Relaxed point defects in ThCu4Al8 (I4/mmm)

Each is one defect in a periodic cell, named by the atoms that it adds and removes. Nearby atoms may have rearranged, and its site needn't be the most stable one. Unless it was free, the lattice is the bulk crystal's, which may come from another functional.

One interstitial H atom (Al8Cu4HTh), relaxed in r2SCAN with the lattice free:
14
Lattice="0 0 5.0693 4.4674 -4.4675 -7.6039 4.4674 4.4675 7.6039" pbc="T T T"
Cu 6.65 -2.28 -3.766
Cu 6.65 -2.28 -1.232
Al 4.417 -2.455 0.036
Al 3.084 -0.046 0.036
Al 5.75 -0.046 0.036
Th 8.884 -0.046 0.036
Al 4.417 -1.379 2.57
Al 2.007 -0.046 2.57
Al 6.826 -0.046 2.57
H 8.884 -0.046 2.57
Al 4.417 1.287 2.57
Cu 6.65 2.188 3.837
Al 4.417 2.364 5.105
Cu 6.65 2.188 6.372
